Relaxed point defects in BiLa3S6 (P21/m)

Each is one defect in a periodic cell, named by the atoms that it adds and removes. Nearby atoms may have rearranged, and its site needn't be the most stable one. Unless it was free, the lattice is the bulk crystal's, which may come from another functional.

One Bi vacancy (Bi7La24S48, net moment 1 μB), relaxed in r2SCAN:
79
Lattice="7.6642 -8.2213 0.0511 7.6642 8.2213 0.0511 15.3515 0 15.9092" pbc="T T T"
La 5.652 -5.124 0.738
La 5.627 -1.025 0.748
La 13.303 -1.013 0.789
La 5.606 3.091 0.789
S 8.685 -5.119 1.128
S 8.632 -1.029 1.116
S 8.592 3.079 1.144
S 8.646 7.222 1.116
S 3.885 1.029 1.785
S 11.569 1.05 1.782
S 11.555 5.129 1.81
S 11.571 -3.053 1.862
La 8.808 -3.052 3.297
La 8.761 1.028 3.31
La 8.745 5.125 3.273
La 16.479 1.074 3.358
S 6.524 -1.032 3.548
S 14.224 -1 3.576
S 14.251 3.079 3.582
S 6.482 3.118 3.653
S 10.345 -1.015 4.546
S 10.333 3.099 4.547
S 18.009 -1.028 4.576
S 10.48 -5.093 4.802
La 12.569 -2.931 4.823
La 12.562 1.043 4.829
La 12.55 5.079 4.789
La 12.644 -7.268 5.021
S 7.771 1.072 6.171
S 15.44 -3.114 6.333
S 15.399 1.011 6.306
S 15.283 5.257 6.253
S 12.539 -0.961 6.916
S 20.066 -1.234 6.961
S 12.492 3.031 6.961
Bi 17.172 -1.148 7.197
Bi 16.973 -5.222 7.311
Bi 16.655 3.238 7.295
Bi 9.204 -0.954 7.404
S 20.175 2.105 7.865
Bi 13.511 1.018 8.584
S 18.413 1.424 8.57
Bi 13.535 5.282 8.744
Bi 13.91 -3.088 8.912
S 18.205 5.09 8.89
S 10.506 1 8.982
S 18.223 -3.021 9.09
S 15.386 -5.083 9.711
S 15.323 -0.993 9.718
S 22.917 -1.033 9.685
S 15.258 3.037 9.653
La 18.14 3.119 11.093
La 18.06 7.169 11.104
La 18.077 -5.124 11.169
La 18.145 -1.059 11.268
S 12.64 1.028 11.381
S 20.209 1.015 11.445
S 20.341 5.157 11.421
S 20.338 -3.079 11.476
S 16.5 1.048 12.332
S 16.481 -3.067 12.447
S 24.162 -3.104 12.435
S 24.136 1.014 12.445
La 21.922 -5.143 12.688
La 14.247 -1.002 12.663
La 21.899 -0.975 12.656
La 21.872 3.027 12.682
S 19.114 -5.132 14.19
S 19.109 -1.052 14.205
S 26.789 -1.019 14.227
S 19.131 3.119 14.206
S 22.079 -7.173 14.861
S 22.045 -3.071 14.858
S 22.027 1.035 14.882
S 22.021 5.132 14.886
La 25.044 -3.066 15.228
La 17.412 1.045 15.18
La 25.048 1.031 15.247
La 25.025 5.134 15.267
